Relaxed structures from a DFT study of As on P's site at the antiphase boundary on (110) in GaP (F-43m); after sliding sideways from the ideal structure

They can include metastable forms, forms that only their symmetry keeps from distorting, and reference structures, such as a clean host or a free molecule. Many lattices were held, and may come from another functional. Learned potentials proposed many of the starting structures, and made any amorphous part.

A periodic cell with the fault and a point defect at one site (1 As, 108 Ga and 107 P atoms), relaxed in r2SCAN:
216
Lattice="0 10.9329 0 -11.5961 0 0 0 0 34.8195" pbc="T T T"
Ga -9.665 2.942 0.941
P -7.732 4.309 0.936
P -3.867 4.303 0.934
P -0.001 4.308 0.936
P -7.732 9.775 0.937
P -3.867 9.779 0.936
P -0.002 9.775 0.937
Ga -5.801 2.941 0.953
Ga -1.933 2.941 0.953
Ga -9.665 8.41 0.954
Ga -5.798 8.412 0.951
Ga -1.937 8.412 0.951
Ga -7.731 0.209 2.861
Ga -3.867 0.207 2.863
Ga -0.004 0.209 2.86
P -9.666 1.576 2.883
P -5.799 1.576 2.9
P -1.935 1.575 2.9
Ga -7.728 5.685 2.854
Ga -3.867 5.669 2.856
Ga -0.007 5.685 2.854
P -9.666 7.044 2.899
P -5.792 7.042 2.891
P -1.942 7.042 2.891
Ga -9.666 3 4.783
Ga -5.8 2.959 4.836
Ga -1.935 2.959 4.835
P -7.723 4.334 4.776
P -3.867 4.318 4.783
P -0.012 4.334 4.776
Ga -9.666 8.422 4.84
Ga -5.794 8.414 4.833
Ga -1.94 8.414 4.833
P -7.724 9.771 4.774
P -3.867 9.783 4.786
P -0.01 9.771 4.775
As -9.664 1.485 6.732
Ga -7.672 0.044 6.799
Ga -0.061 0.046 6.799
Ga -3.867 0.087 6.801
P -5.787 1.509 6.758
P -1.947 1.509 6.758
Ga -3.867 5.55 6.799
Ga -7.733 5.552 6.802
Ga -0.001 5.551 6.803
P -9.665 6.972 6.76
P -5.799 6.969 6.761
P -1.935 6.968 6.761
Ga -3.867 4.007 8.647
Ga -3.867 9.473 8.647
P -5.801 2.59 8.686
P -1.933 2.59 8.687
Ga -7.729 4.019 8.66
Ga -0.003 4.018 8.66
P -5.791 8.045 8.693
P -1.942 8.045 8.693
P -9.665 8.058 8.686
Ga -7.72 9.46 8.657
Ga -0.013 9.461 8.657
P -9.664 2.626 8.751
Ga -9.664 1.144 10.627
Ga -5.799 1.138 10.606
Ga -1.933 1.138 10.606
Ga -9.664 6.608 10.609
Ga -5.791 6.604 10.616
Ga -1.941 6.603 10.616
P -3.866 5.238 10.664
P -7.726 5.255 10.67
P -0.006 5.255 10.669
P -7.732 10.713 10.66
P -3.866 10.712 10.659
P 0.001 10.713 10.66
P -5.8 2.521 12.543
P -1.931 2.521 12.543
P -9.664 7.992 12.544
P -5.796 7.993 12.547
P -1.936 7.993 12.546
P -9.664 2.524 12.56
Ga -7.731 3.89 12.586
Ga -3.865 3.884 12.586
Ga -0.001 3.89 12.586
Ga -7.731 9.357 12.583
Ga -3.866 9.36 12.585
Ga -0.001 9.357 12.583
Ga -9.664 1.157 14.498
Ga -5.799 1.157 14.489
Ga -1.931 1.158 14.489
P -7.73 5.26 14.507
P -3.866 5.258 14.505
P -0.001 5.26 14.507
Ga -9.664 6.624 14.488
Ga -5.797 6.625 14.489
Ga -1.934 6.625 14.489
P -7.731 10.724 14.506
P -3.865 10.727 14.507
P 0 10.724 14.506
P -9.663 2.525 16.436
P -5.798 2.525 16.43
P -1.932 2.525 16.43
Ga -7.73 3.893 16.431
Ga -3.865 3.892 16.43
Ga 0 3.893 16.431
P -9.664 7.99 16.429
P -5.797 7.991 16.43
P -1.933 7.991 16.43
Ga -7.731 9.357 16.43
Ga -3.865 9.359 16.43
Ga 0 9.357 16.43
Ga -9.663 1.158 18.374
Ga -5.798 1.158 18.371
Ga -1.932 1.159 18.371
P -7.73 5.26 18.354
P -3.865 5.259 18.354
P 0 5.26 18.354
Ga -9.663 6.625 18.371
Ga -5.797 6.625 18.371
Ga -1.933 6.625 18.371
P -7.731 10.726 18.353
P -3.865 10.727 18.354
P 0 10.726 18.353
P -9.663 2.525 20.317
P -5.797 2.525 20.315
P -1.932 2.525 20.315
Ga -7.73 3.891 20.275
Ga -3.865 3.891 20.275
Ga 0.001 3.891 20.276
P -9.663 7.992 20.315
P -5.797 7.992 20.315
P -1.932 7.992 20.315
Ga -7.73 9.358 20.275
Ga -3.865 9.358 20.275
Ga 0.001 9.358 20.275
Ga -5.797 1.141 22.25
P -7.73 5.249 22.196
P -3.864 5.248 22.196
P 0.001 5.249 22.196
Ga -9.662 6.608 22.25
P -7.73 10.715 22.196
P -3.864 10.715 22.196
P 0.001 10.715 22.196
Ga -9.663 1.141 22.251
Ga -1.932 1.141 22.25
Ga -5.797 6.607 22.25
Ga -1.932 6.608 22.25
P -9.663 2.593 24.168
P -5.798 2.593 24.168
P -1.932 2.593 24.168
Ga -7.73 4.011 24.207
Ga -3.865 4.011 24.207
Ga 0 4.011 24.207
P -9.663 8.06 24.168
P -5.798 8.06 24.168
P -1.932 8.06 24.168
Ga -7.73 9.477 24.207
Ga -3.865 9.478 24.207
Ga 0 9.478 24.207
Ga -7.731 0.089 26.052
Ga -3.865 0.089 26.052
Ga 0 0.089 26.052
P -9.663 1.507 26.092
P -5.798 1.507 26.092
P -1.933 1.507 26.092
Ga -7.731 5.556 26.052
Ga -3.865 5.555 26.052
Ga 0 5.556 26.052
P -9.663 6.973 26.092
P -5.798 6.973 26.092
P -1.933 6.973 26.092
Ga -9.664 2.959 28.009
Ga -5.798 2.959 28.01
Ga -1.933 2.959 28.01
Ga -9.664 8.425 28.01
Ga -5.798 8.425 28.01
Ga -1.933 8.426 28.01
P -7.731 4.318 28.064
P -3.866 4.318 28.064
P 0 4.318 28.064
P -7.731 9.784 28.064
P -3.866 9.785 28.064
P 0 9.785 28.064
P -9.664 1.575 29.943
P -5.799 1.575 29.946
P -1.933 1.575 29.946
P -9.664 7.042 29.946
P -5.798 7.042 29.945
P -1.934 7.042 29.945
Ga -7.731 0.209 29.985
Ga -3.866 0.21 29.986
Ga -0.001 0.209 29.985
Ga -7.731 5.676 29.985
Ga -3.866 5.675 29.985
Ga -0.001 5.676 29.985
Ga -9.664 2.943 31.885
Ga -5.799 2.943 31.89
Ga -1.933 2.943 31.89
P -7.732 4.309 31.907
P -3.866 4.308 31.907
P -0.001 4.309 31.907
Ga -9.664 8.408 31.891
Ga -5.798 8.409 31.889
Ga -1.934 8.409 31.889
P -7.731 9.773 31.907
P -3.866 9.775 31.908
P -0.001 9.773 31.907
Ga -7.732 0.209 33.831
Ga -3.867 0.211 33.831
Ga -0.001 0.208 33.831
P -9.665 1.576 33.823
P -5.8 1.577 33.831
P -1.933 1.576 33.831
Ga -7.731 5.676 33.832
Ga -3.867 5.675 33.832
Ga -0.002 5.676 33.832
P -9.665 7.043 33.833
P -5.799 7.043 33.831
P -1.934 7.043 33.831

A periodic cell with the fault and a point defect at one site (1 As, 108 Ga and 107 P atoms), relaxed in r2SCAN:
216
Lattice="0 10.9329 0 -11.5961 0 0 0 0 34.8195" pbc="T T T"
P -7.731 4.307 0.939
P -3.866 4.307 0.939
P -0.001 4.307 0.922
Ga -9.66 8.415 0.949
Ga -1.939 8.415 0.949
P -7.725 9.773 0.931
P -3.873 9.773 0.931
P -0.001 9.775 0.937
Ga -9.663 2.942 0.957
Ga -5.799 2.941 0.958
Ga -1.935 2.942 0.957
Ga -5.799 8.401 0.952
Ga -0.001 5.709 2.813
Ga -7.726 0.199 2.857
Ga -3.872 0.199 2.857
Ga -0.001 0.206 2.863
P -9.656 1.562 2.894
P -5.799 1.573 2.902
P -1.942 1.563 2.895
Ga -7.733 5.674 2.861
Ga -3.866 5.674 2.861
P -5.799 7.04 2.902
P -9.657 7.054 2.893
P -1.942 7.054 2.893
Ga -9.619 2.92 4.843
Ga -1.979 2.921 4.843
Ga -5.799 2.958 4.84
P -7.723 4.319 4.787
P -3.875 4.319 4.787
As -0.001 4.318 4.788
Ga -9.664 8.425 4.841
Ga -5.799 8.42 4.841
Ga -1.934 8.424 4.841
P -7.73 9.782 4.786
P -3.868 9.782 4.786
P -0.001 9.783 4.787
Ga -7.722 0.077 6.806
Ga -3.875 0.077 6.806
Ga -0.001 0.083 6.801
P -9.655 1.489 6.77
P -5.799 1.506 6.761
P -1.942 1.49 6.77
Ga -7.733 5.553 6.802
Ga -3.865 5.553 6.803
P -9.659 6.983 6.772
P -5.799 6.97 6.763
P -1.938 6.983 6.772
Ga -0.001 5.589 6.853
Ga -7.731 4.009 8.648
Ga -3.866 4.008 8.648
P -9.663 2.59 8.687
P -5.799 2.591 8.686
P -1.934 2.59 8.687
Ga -0.001 4.009 8.662
P -5.799 8.05 8.692
P -9.659 8.067 8.697
P -1.939 8.067 8.697
Ga -7.723 9.475 8.656
Ga -3.874 9.475 8.656
Ga -0.001 9.478 8.652
Ga -9.663 1.141 10.608
Ga -5.798 1.143 10.609
Ga -1.933 1.141 10.608
Ga -9.663 6.606 10.61
Ga -5.798 6.601 10.61
Ga -1.933 6.606 10.61
P -7.732 5.245 10.661
P -3.864 5.245 10.661
P 0 5.246 10.672
P -7.729 10.717 10.664
P -3.868 10.717 10.663
P 0 10.716 10.663
P -9.664 2.524 12.545
P -5.798 2.526 12.545
P -1.932 2.524 12.545
P -9.663 7.991 12.544
P -5.798 7.99 12.543
P -1.933 7.991 12.544
Ga -7.732 3.891 12.584
Ga -3.864 3.89 12.584
Ga 0 3.89 12.591
Ga -7.73 9.357 12.583
Ga -3.866 9.357 12.583
Ga 0 9.357 12.583
Ga -9.663 1.158 14.489
Ga -5.798 1.159 14.488
Ga -1.933 1.157 14.489
P -7.731 5.26 14.505
P -3.865 5.26 14.505
P 0 5.26 14.51
Ga -9.663 6.625 14.489
Ga -5.798 6.625 14.488
Ga -1.933 6.625 14.489
P -7.73 10.726 14.505
P -3.866 10.725 14.505
P 0 10.725 14.505
P -9.663 2.525 16.429
P -5.798 2.525 16.429
P -1.933 2.524 16.429
Ga -7.731 3.892 16.429
Ga -3.865 3.892 16.429
Ga 0 3.892 16.432
P -9.663 7.992 16.43
P -5.798 7.991 16.429
P -1.933 7.992 16.43
Ga -7.73 9.359 16.43
Ga -3.866 9.359 16.43
Ga 0 9.359 16.429
Ga -9.663 1.159 18.371
Ga -5.798 1.159 18.37
Ga -1.933 1.159 18.371
P -7.731 5.26 18.353
P -3.865 5.26 18.353
P 0 5.26 18.354
Ga -9.663 6.625 18.371
Ga -5.798 6.625 18.37
Ga -1.933 6.625 18.371
P -7.73 10.727 18.353
P -3.865 10.727 18.353
P 0 10.727 18.353
P -9.663 2.525 20.315
P -5.798 2.526 20.314
P -1.933 2.525 20.315
Ga -7.731 3.892 20.275
Ga -3.865 3.892 20.275
Ga 0 3.892 20.275
P -9.663 7.992 20.315
P -5.798 7.992 20.314
P -1.933 7.992 20.315
Ga -7.731 9.358 20.275
Ga -3.866 9.358 20.275
Ga 0 9.358 20.275
Ga -9.664 1.141 22.25
Ga -5.798 1.142 22.25
Ga -1.933 1.141 22.25
P -7.731 5.249 22.196
P -3.866 5.249 22.196
P 0 5.249 22.196
Ga -9.664 6.608 22.25
Ga -5.798 6.608 22.25
Ga -1.933 6.608 22.25
P -7.731 10.716 22.196
P -3.866 10.716 22.196
P 0 10.716 22.196
P -9.664 2.594 24.167
P -5.799 2.594 24.167
P -1.933 2.594 24.167
Ga -7.732 4.012 24.207
Ga -3.866 4.012 24.207
Ga -0.001 4.012 24.206
P -9.664 8.061 24.167
P -5.799 8.06 24.167
P -1.933 8.061 24.167
Ga -7.731 9.478 24.207
Ga -3.866 9.478 24.207
Ga -0.001 9.478 24.207
Ga -7.731 0.09 26.052
Ga -3.866 0.09 26.052
Ga -0.001 0.09 26.052
P -9.664 1.507 26.092
P -5.799 1.508 26.092
P -1.934 1.507 26.092
Ga -7.732 5.556 26.052
Ga -3.866 5.556 26.052
Ga -0.001 5.556 26.05
P -9.664 6.974 26.092
P -5.799 6.974 26.092
P -1.934 6.974 26.092
Ga -9.664 2.959 28.01
Ga -5.799 2.96 28.01
Ga -1.934 2.959 28.01
Ga -9.664 8.426 28.01
Ga -5.799 8.425 28.01
Ga -1.934 8.426 28.01
P -7.732 4.319 28.064
P -3.866 4.319 28.064
P -0.001 4.318 28.061
P -7.731 9.785 28.063
P -3.867 9.785 28.063
P -0.001 9.785 28.064
P -9.664 1.575 29.946
P -5.799 1.576 29.946
P -1.934 1.575 29.946
P -9.665 7.043 29.945
P -5.799 7.042 29.946
P -1.934 7.043 29.945
Ga -7.731 0.21 29.985
Ga -3.867 0.209 29.985
Ga -0.001 0.209 29.986
Ga -7.732 5.677 29.985
Ga -3.866 5.677 29.985
Ga -0.001 5.677 29.981
Ga -9.664 2.942 31.89
Ga -5.799 2.945 31.889
Ga -1.934 2.942 31.89
P -7.733 4.308 31.907
P -3.865 4.308 31.907
P -0.001 4.306 31.899
Ga -9.664 8.41 31.89
Ga -5.799 8.409 31.891
Ga -1.934 8.41 31.89
P -7.731 9.775 31.907
P -3.867 9.775 31.907
P -0.001 9.775 31.909
Ga -7.729 0.212 33.83
Ga -3.869 0.212 33.83
Ga -0.001 0.21 33.833
P -9.664 1.577 33.833
P -5.799 1.581 33.831
P -1.934 1.577 33.833
Ga -7.733 5.674 33.832
Ga -3.865 5.674 33.832
Ga -0.001 5.674 33.82
P -9.665 7.043 33.831
P -5.799 7.039 33.83
P -1.933 7.043 33.83

A periodic cell with the fault and a point defect at one site (1 As, 108 Ga and 107 P atoms), relaxed in r2SCAN:
216
Lattice="0 10.9329 0 -11.5961 0 0 0 0 34.8195" pbc="T T T"
Ga -9.664 2.973 0.911
P -7.723 4.318 0.932
P -3.866 4.304 0.939
P -0.009 4.318 0.932
P -7.723 9.759 0.93
P -3.866 9.772 0.94
P -0.009 9.759 0.931
Ga -5.799 2.939 0.956
Ga -1.933 2.939 0.956
Ga -9.664 8.404 0.957
Ga -5.792 8.397 0.95
Ga -1.94 8.397 0.951
Ga -7.685 0.169 2.864
Ga -3.866 0.207 2.865
Ga -0.046 0.17 2.864
As -9.664 1.573 2.907
P -5.79 1.574 2.904
P -1.942 1.574 2.904
Ga -7.731 5.676 2.864
Ga -3.866 5.67 2.864
Ga -0.001 5.675 2.864
P -9.664 7.04 2.904
P -5.796 7.039 2.903
P -1.936 7.039 2.903
Ga -5.799 2.956 4.844
Ga -1.933 2.956 4.844
P -7.723 4.33 4.796
P -3.866 4.316 4.789
P -0.009 4.33 4.796
Ga -9.664 8.421 4.842
Ga -5.793 8.413 4.849
Ga -1.939 8.413 4.849
P -7.723 9.77 4.797
P -3.866 9.781 4.789
P -0.009 9.77 4.797
Ga -9.664 2.994 4.892
Ga -7.731 0.089 6.802
Ga -3.866 0.086 6.801
Ga -0.001 0.089 6.802
P -9.664 1.511 6.776
P -5.798 1.505 6.763
P -1.934 1.505 6.763
Ga -3.866 5.547 6.806
Ga -7.727 5.56 6.809
Ga -0.005 5.56 6.809
P -9.664 6.973 6.765
P -5.793 6.97 6.771
P -1.939 6.97 6.771
Ga -7.732 9.479 8.649
Ga 0 9.478 8.649
P -9.664 2.591 8.702
P -5.8 2.59 8.689
P -1.932 2.59 8.689
Ga -7.732 4.01 8.651
Ga -3.866 4.005 8.65
Ga 0 4.01 8.651
P -9.664 8.06 8.689
P -5.797 8.062 8.692
P -1.935 8.062 8.692
Ga -3.866 9.48 8.651
Ga -9.664 1.139 10.615
Ga -5.799 1.14 10.608
Ga -1.932 1.14 10.608
Ga -9.664 6.607 10.607
Ga -5.798 6.608 10.608
Ga -1.934 6.608 10.608
P -7.73 5.249 10.662
P -3.866 5.247 10.659
P -0.001 5.249 10.662
P -7.731 10.713 10.662
P -3.866 10.716 10.662
P 0 10.713 10.662
P -9.664 2.526 12.547
P -5.798 2.525 12.543
P -1.933 2.525 12.543
P -9.664 7.991 12.543
P -5.798 7.991 12.544
P -1.933 7.991 12.544
Ga -7.731 3.892 12.583
Ga -3.866 3.891 12.582
Ga 0 3.891 12.583
Ga -7.731 9.356 12.583
Ga -3.866 9.358 12.583
Ga -0.001 9.356 12.583
Ga -9.664 1.158 14.49
Ga -5.799 1.159 14.487
Ga -1.933 1.159 14.487
P -7.731 5.26 14.505
P -3.866 5.259 14.504
P -0.001 5.26 14.505
Ga -9.664 6.625 14.488
Ga -5.798 6.625 14.488
Ga -1.933 6.625 14.488
P -7.731 10.726 14.504
P -3.866 10.726 14.504
P -0.001 10.726 14.504
P -9.664 2.525 16.43
P -5.799 2.525 16.428
P -1.933 2.525 16.428
Ga -7.731 3.892 16.429
Ga -3.866 3.892 16.428
Ga -0.001 3.892 16.429
P -9.664 7.992 16.428
P -5.798 7.992 16.428
P -1.933 7.992 16.428
Ga -7.731 9.359 16.428
Ga -3.866 9.359 16.428
Ga -0.001 9.359 16.428
Ga -9.664 1.159 18.37
Ga -5.798 1.159 18.369
Ga -1.933 1.159 18.369
P -7.731 5.26 18.352
P -3.866 5.26 18.352
P 0 5.26 18.352
Ga -9.664 6.625 18.369
Ga -5.798 6.625 18.369
Ga -1.933 6.625 18.369
P -7.731 10.726 18.352
P -3.866 10.727 18.352
P 0 10.726 18.352
P -9.663 2.526 20.313
P -5.798 2.525 20.313
P -1.933 2.526 20.313
Ga -7.731 3.892 20.274
Ga -3.865 3.892 20.274
Ga 0 3.892 20.274
P -9.663 7.992 20.313
P -5.798 7.992 20.313
P -1.933 7.992 20.313
Ga -7.731 9.358 20.274
Ga -3.865 9.358 20.274
Ga 0 9.358 20.274
Ga -9.663 1.141 22.248
Ga -5.798 1.141 22.249
Ga -1.933 1.141 22.249
P -7.731 5.249 22.195
P -3.865 5.249 22.195
P 0 5.249 22.195
Ga -9.663 6.608 22.249
Ga -5.798 6.608 22.249
Ga -1.933 6.608 22.249
P -7.731 10.715 22.195
P -3.865 10.716 22.195
P 0 10.715 22.195
P -9.664 2.594 24.165
P -5.798 2.594 24.167
P -1.933 2.594 24.167
Ga -7.731 4.011 24.206
Ga -3.866 4.011 24.206
Ga 0 4.011 24.206
P -9.664 8.06 24.167
P -5.798 8.06 24.166
P -1.933 8.06 24.166
Ga -7.731 9.478 24.206
Ga -3.866 9.478 24.206
Ga -0.001 9.478 24.206
Ga -7.731 0.089 26.051
Ga -3.866 0.089 26.052
Ga -0.001 0.089 26.051
P -9.664 1.507 26.089
P -5.799 1.507 26.091
P -1.933 1.507 26.091
Ga -7.731 5.556 26.051
Ga -3.866 5.555 26.051
Ga -0.001 5.556 26.051
P -9.664 6.973 26.091
P -5.798 6.973 26.091
P -1.933 6.973 26.091
Ga -9.664 2.959 28.005
Ga -5.799 2.959 28.01
Ga -1.933 2.959 28.01
Ga -9.664 8.424 28.01
Ga -5.798 8.425 28.009
Ga -1.934 8.425 28.009
P -7.731 4.318 28.062
P -3.866 4.318 28.063
P 0 4.319 28.062
P -7.731 9.784 28.063
P -3.866 9.785 28.063
P -0.001 9.783 28.063
P -9.664 1.574 29.938
P -5.8 1.575 29.945
P -1.932 1.575 29.945
P -9.664 7.041 29.946
P -5.798 7.042 29.944
P -1.934 7.041 29.945
Ga -7.731 0.208 29.984
Ga -3.866 0.211 29.984
Ga 0 0.208 29.984
Ga -7.731 5.675 29.984
Ga -3.866 5.675 29.985
Ga -0.001 5.675 29.985
Ga -9.664 2.941 31.879
Ga -5.8 2.94 31.89
Ga -1.932 2.94 31.89
P -7.731 4.307 31.906
P -3.866 4.302 31.905
P 0 4.307 31.906
Ga -9.664 8.409 31.891
Ga -5.796 8.411 31.887
Ga -1.935 8.411 31.887
P -7.731 9.774 31.907
P -3.866 9.777 31.906
P -0.001 9.774 31.907
Ga -7.729 0.208 33.833
Ga -3.866 0.207 33.835
Ga -0.002 0.207 33.833
P -9.664 1.575 33.818
P -5.798 1.575 33.833
P -1.933 1.575 33.833
Ga -7.726 5.681 33.827
Ga -3.866 5.667 33.829
Ga -0.006 5.681 33.827
P -9.664 7.042 33.831
P -5.792 7.041 33.825
P -1.94 7.041 33.825

A periodic cell with the fault and a point defect at one site (1 As, 108 Ga and 107 P atoms), relaxed in r2SCAN:
216
Lattice="0 10.9329 0 -11.5961 0 0 0 0 34.8195" pbc="T T T"
P -7.725 4.307 0.942
P -3.877 4.308 0.942
As -0.003 4.308 0.941
P -7.732 9.771 0.942
P -3.87 9.772 0.942
P -0.003 9.773 0.942
Ga -9.622 2.905 0.96
Ga -5.801 2.941 0.959
Ga -1.981 2.905 0.96
Ga -9.667 8.408 0.959
Ga -5.801 8.404 0.959
Ga -1.936 8.409 0.959
Ga -7.727 0.199 2.872
Ga -3.874 0.199 2.872
Ga -0.002 0.206 2.866
P -9.658 1.562 2.915
P -5.801 1.574 2.906
P -1.943 1.562 2.915
Ga -7.733 5.673 2.868
Ga -3.867 5.674 2.868
Ga -0.002 5.71 2.914
P -5.8 7.04 2.906
P -9.657 7.054 2.915
P -1.943 7.054 2.915
Ga -9.664 2.959 4.844
Ga -5.8 2.958 4.843
Ga -1.936 2.959 4.844
P -7.732 4.318 4.79
P -3.868 4.319 4.79
P -0.002 4.319 4.806
Ga -5.799 8.418 4.848
P -7.725 9.784 4.798
P -3.874 9.784 4.798
P -0.001 9.786 4.792
Ga -9.66 8.433 4.85
Ga -1.94 8.433 4.85
Ga -7.729 0.092 6.806
Ga -3.868 0.093 6.806
Ga -0.001 0.091 6.803
P -9.664 1.508 6.764
P -5.799 1.511 6.766
P -1.933 1.509 6.764
Ga -7.733 5.555 6.804
Ga -3.864 5.555 6.804
Ga -0.001 5.557 6.816
P -9.664 6.975 6.765
P -5.799 6.969 6.766
P -1.933 6.975 6.765
Ga -3.863 4.013 8.65
Ga 0.001 9.479 8.649
P -9.663 2.594 8.69
P -5.798 2.597 8.69
P -1.932 2.594 8.69
Ga -7.732 4.012 8.65
Ga 0.001 4.013 8.657
P -9.663 8.062 8.69
P -5.798 8.061 8.688
P -1.933 8.062 8.69
Ga -7.73 9.479 8.65
Ga -3.865 9.48 8.65
Ga -9.662 1.142 10.608
Ga -5.797 1.144 10.607
Ga -1.931 1.142 10.608
Ga -9.662 6.61 10.608
Ga -5.797 6.61 10.607
Ga -1.931 6.61 10.608
P -11.595 5.251 10.666
P -7.73 5.251 10.66
P -3.864 5.251 10.66
P -11.595 10.716 10.661
P -7.729 10.717 10.661
P -3.864 10.717 10.661
P -9.661 2.527 12.543
P -5.796 2.527 12.542
P -1.931 2.527 12.543
P -9.661 7.994 12.543
P -5.796 7.993 12.542
P -1.931 7.994 12.543
Ga -11.594 3.893 12.585
Ga -7.729 3.893 12.582
Ga -3.863 3.893 12.582
Ga -11.594 9.36 12.582
Ga -7.728 9.36 12.583
Ga -3.863 9.36 12.583
Ga -9.66 1.16 14.487
Ga -5.795 1.16 14.486
Ga -1.93 1.16 14.487
P -11.593 5.261 14.505
P -7.728 5.261 14.504
P -3.862 5.261 14.504
Ga -9.66 6.626 14.487
Ga -5.795 6.626 14.486
Ga -1.93 6.626 14.487
P -11.593 10.728 14.504
P -7.727 10.728 14.504
P -3.862 10.728 14.504
P -9.66 2.525 16.428
P -5.794 2.526 16.428
P -1.929 2.525 16.428
Ga -11.593 3.893 16.428
Ga -7.727 3.893 16.427
Ga -3.862 3.893 16.427
P -9.66 7.992 16.428
P -5.794 7.992 16.428
P -1.929 7.992 16.428
Ga -11.593 9.359 16.427
Ga -7.727 9.359 16.427
Ga -3.862 9.359 16.427
Ga -9.66 1.158 18.368
Ga -5.795 1.158 18.368
Ga -1.929 1.158 18.368
P -11.593 5.259 18.351
P -7.727 5.259 18.351
P -3.862 5.259 18.351
Ga -9.66 6.624 18.368
Ga -5.795 6.624 18.368
Ga -1.929 6.624 18.368
P -11.593 10.725 18.351
P -7.727 10.725 18.351
P -3.862 10.725 18.351
P -9.661 2.523 20.312
P -5.795 2.523 20.312
P -1.93 2.523 20.312
Ga -11.594 3.889 20.271
Ga -7.728 3.889 20.272
Ga -3.863 3.889 20.272
P -9.661 7.99 20.312
P -5.795 7.99 20.313
P -1.93 7.99 20.312
Ga -11.594 9.356 20.272
Ga -7.728 9.356 20.272
Ga -3.863 9.356 20.272
Ga -9.662 1.139 22.247
Ga -5.796 1.139 22.248
Ga -1.931 1.139 22.248
P -11.594 5.246 22.192
P -7.729 5.246 22.194
P -3.864 5.246 22.194
Ga -9.662 6.605 22.247
Ga -5.796 6.605 22.248
Ga -1.931 6.605 22.247
P -11.594 10.713 22.194
P -7.729 10.713 22.193
P -3.864 10.713 22.193
P -9.663 2.591 24.166
P -5.798 2.591 24.166
P -1.932 2.591 24.166
Ga -7.73 4.009 24.205
Ga -3.865 4.009 24.205
Ga 0 4.009 24.203
P -9.663 8.058 24.165
P -5.798 8.057 24.166
P -1.932 8.058 24.165
Ga -7.73 9.475 24.205
Ga -3.865 9.475 24.205
Ga 0 9.475 24.205
Ga -7.731 0.086 26.05
Ga -3.867 0.087 26.05
Ga -0.001 5.555 26.045
Ga -0.001 0.086 26.051
P -9.664 1.503 26.09
P -5.799 1.505 26.09
P -1.933 1.504 26.09
Ga -7.732 5.554 26.05
Ga -3.865 5.554 26.05
P -9.664 6.972 26.089
P -5.799 6.971 26.09
P -1.933 6.972 26.089
Ga -9.665 2.956 28.008
Ga -5.8 2.959 28.008
Ga -1.934 2.956 28.008
Ga -9.665 8.424 28.008
Ga -5.8 8.423 28.009
Ga -1.935 8.424 28.008
P -7.733 4.316 28.062
P -3.866 4.316 28.062
P -0.001 4.315 28.054
P -7.732 9.783 28.062
P -3.868 9.783 28.062
P -0.002 9.783 28.063
P -9.665 1.574 29.945
P -5.801 1.578 29.944
P -1.935 1.575 29.945
P -9.666 7.041 29.944
P -5.801 7.036 29.943
P -1.935 7.041 29.944
Ga -7.731 0.21 29.982
Ga -3.87 0.211 29.982
Ga -0.003 0.209 29.985
Ga -7.734 5.672 29.984
Ga -3.867 5.673 29.984
Ga -0.002 5.673 29.973
Ga -9.665 2.94 31.892
Ga -5.801 2.939 31.893
Ga -1.937 2.941 31.892
P -7.733 4.306 31.908
P -3.869 4.306 31.908
P -0.003 4.306 31.892
Ga -9.661 8.415 31.884
Ga -5.801 8.4 31.887
Ga -1.941 8.415 31.884
P -7.727 9.772 31.901
P -3.876 9.773 31.901
P -0.003 9.774 31.907
Ga -7.728 0.198 33.829
Ga -3.874 0.199 33.829
Ga -0.003 0.205 33.835
P -9.659 1.563 33.827
P -5.802 1.574 33.835
P -1.944 1.563 33.827
Ga -7.735 5.672 33.833
Ga -3.868 5.673 33.833
Ga -0.004 5.709 33.785
P -5.801 7.04 33.834
P -9.658 7.054 33.826
P -1.944 7.055 33.826
